Relaxed structures from a DFT study of Co at the Σ5 (210)[001] symmetric tilt grain boundary in fcc Rh

They can include metastable forms and reference structures, such as a clean host or a free molecule. Learned potentials proposed many of the starting structures, and made any amorphous part.

A bicrystal and its third vector (CoRh149, net moment 3.6 μB), relaxed in r2SCAN:
150
Lattice="9.5015 -4.2492 0.0037 0 8.4984 -0.0073 0 -0.0227 26.2078" pbc="T T T"
Rh 0.95 2.584 1.144
Rh 4.75 2.583 1.144
Rh 8.552 2.581 1.144
Rh 2.85 6.831 1.144
Rh 6.652 -1.666 1.151
Rh 8.552 -3.391 1.794
Rh 2.85 0.858 1.787
Rh 6.651 0.858 1.788
Rh 0.95 5.107 1.788
Rh 4.751 5.108 1.788
Rh 4.75 -0.844 2.701
Rh 8.551 -0.845 2.701
Rh 2.851 3.404 2.697
Rh 6.652 3.405 2.694
Rh 0.95 7.653 2.694
Rh 6.652 -2.565 3.588
Rh 0.95 1.684 3.581
Rh 4.75 1.685 3.58
Rh 8.551 1.683 3.582
Rh 2.85 5.932 3.582
Rh 2.85 0.002 4.375
Rh 6.65 0.002 4.376
Rh 0.95 4.249 4.379
Rh 4.752 4.251 4.376
Rh 8.552 4.251 4.375
Rh 2.85 2.546 5.249
Rh 6.651 2.547 5.246
Rh 0.95 6.796 5.247
Rh 4.751 -1.702 5.253
Rh 8.552 -1.703 5.253
Rh 8.551 0.85 6.132
Rh 0.95 0.852 6.13
Rh 4.749 0.853 6.129
Rh 2.85 5.099 6.132
Rh 6.653 5.102 6.129
Rh 2.85 -0.833 6.915
Rh 6.649 -0.833 6.917
Rh 0.95 3.412 6.922
Rh 4.753 3.416 6.91
Rh 8.552 3.416 6.907
Rh 8.553 -2.531 7.807
Rh 2.849 1.718 7.8
Rh 6.652 1.719 7.79
Rh 0.95 5.967 7.789
Rh 4.75 5.968 7.79
Rh 0.95 0.018 8.669
Rh 4.745 0.017 8.662
Rh 8.552 0.012 8.67
Rh 2.85 4.261 8.67
Rh 6.657 4.267 8.662
Rh 6.651 -1.665 9.462
Rh 0.95 2.576 9.481
Rh 4.751 2.585 9.454
Rh 8.554 2.584 9.452
Rh 2.848 6.833 9.452
Rh 6.649 0.859 10.335
Rh 0.95 5.104 10.338
Rh 4.752 5.108 10.335
Rh 8.562 -3.392 10.37
Rh 2.84 0.858 10.363
Rh 6.651 3.404 11.243
Rh 4.751 -0.845 11.25
Rh 8.556 -0.848 11.273
Rh 2.846 3.402 11.269
Rh 0.95 7.657 11.263
Rh 6.647 -2.557 11.892
Rh 4.755 1.692 11.884
Rh 8.549 1.688 11.884
Rh 2.853 5.937 11.884
Rh 0.95 1.676 11.976
Rh 2.859 -0.03 13.072
Rh 6.643 -0.025 13.075
Rh 0.95 4.223 13.074
Rh 4.759 4.225 13.067
Rh 8.543 4.219 13.065
Rh 4.749 1.63 14.246
Rh 8.548 1.628 14.248
Rh 2.854 5.877 14.248
Rh 6.653 -2.619 14.253
Co 0.95 1.636 14.3
Rh 4.749 -0.887 14.893
Rh 8.564 -0.903 14.865
Rh 2.838 3.346 14.861
Rh 6.653 3.362 14.886
Rh 0.95 7.615 14.867
Rh 8.572 -3.437 15.758
Rh 2.83 0.812 15.751
Rh 6.647 0.815 15.791
Rh 0.95 5.048 15.781
Rh 4.755 5.065 15.791
Rh 0.95 2.527 16.646
Rh 6.652 -1.723 16.675
Rh 4.75 2.527 16.668
Rh 8.553 2.533 16.67
Rh 2.849 6.782 16.67
Rh 0.95 -0.032 17.459
Rh 4.751 -0.037 17.479
Rh 8.55 -0.044 17.46
Rh 2.852 4.205 17.456
Rh 6.651 4.212 17.471
Rh 8.554 -2.583 18.334
Rh 2.847 1.666 18.327
Rh 6.653 1.668 18.338
Rh 0.95 5.915 18.33
Rh 4.749 5.917 18.338
Rh 2.849 -0.885 19.222
Rh 6.649 -0.888 19.218
Rh 0.95 3.362 19.212
Rh 4.753 3.361 19.21
Rh 8.553 3.364 19.214
Rh 0.95 0.801 19.992
Rh 4.75 0.799 19.998
Rh 8.55 0.797 19.993
Rh 2.852 5.046 19.993
Rh 6.652 5.048 19.998
Rh 4.75 -1.752 20.889
Rh 8.55 -1.753 20.881
Rh 2.852 2.496 20.878
Rh 6.652 2.497 20.882
Rh 0.95 6.746 20.879
Rh 0.95 4.198 21.743
Rh 4.751 4.199 21.75
Rh 6.651 -0.05 21.757
Rh 2.85 -0.049 21.758
Rh 8.552 4.2 21.75
Rh 0.95 1.631 22.546
Rh 4.751 1.633 22.546
Rh 8.551 1.632 22.544
Rh 2.851 5.882 22.544
Rh 6.65 -2.617 22.553
Rh 4.751 -0.892 23.439
Rh 8.551 -0.894 23.433
Rh 2.851 3.355 23.429
Rh 6.651 3.357 23.432
Rh 0.95 7.605 23.432
Rh 8.552 -3.44 24.349
Rh 2.85 0.809 24.341
Rh 6.651 0.809 24.34
Rh 0.95 5.058 24.329
Rh 4.751 5.058 24.34
Rh 6.652 -1.719 24.99
Rh 0.95 2.531 24.982
Rh 4.75 2.53 24.983
Rh 8.552 2.528 24.982
Rh 2.85 6.777 24.982
Rh 0.95 -0.033 26.169
Rh 4.75 -0.031 26.169
Rh 8.553 -0.031 26.168
Rh 2.849 4.218 26.168
Rh 6.652 4.218 26.169

A bicrystal and its third vector (CoRh29, net moment 3.6 μB), relaxed in r2SCAN:
30
Lattice="3.8006 0 0 -1.9003 4.2492 0.0047 -0.0002 0.0287 26.0419" pbc="T T T"
Rh 0.949 2.585 1.14
Rh 2.849 0.861 1.782
Rh -0.952 3.408 2.691
Rh 0.949 1.687 3.577
Rh 0.949 4.253 4.378
Rh -0.952 2.552 5.242
Rh 0.949 0.854 6.126
Rh 0.949 3.419 6.914
Rh 2.849 1.723 7.788
Rh 0.949 0.021 8.663
Rh 0.949 2.589 9.456
Rh 2.849 0.868 10.348
Rh -0.951 3.419 11.254
Rh 0.949 1.696 11.911
Rh 0.949 4.251 12.972
Co 0.949 1.733 14.204
Rh -0.951 3.458 14.697
Rh 2.849 0.908 15.576
Rh 0.949 2.623 16.489
Rh 0.949 0.054 17.288
Rh 2.849 1.767 18.165
Rh 0.949 3.467 19.034
Rh 0.949 0.901 19.824
Rh -0.952 2.601 20.712
Rh 2.849 0.052 21.57
Rh 0.949 1.73 22.377
Rh -0.951 3.454 23.261
Rh 2.849 0.905 24.17
Rh 0.949 2.624 24.812
Rh 0.949 0.069 25.998
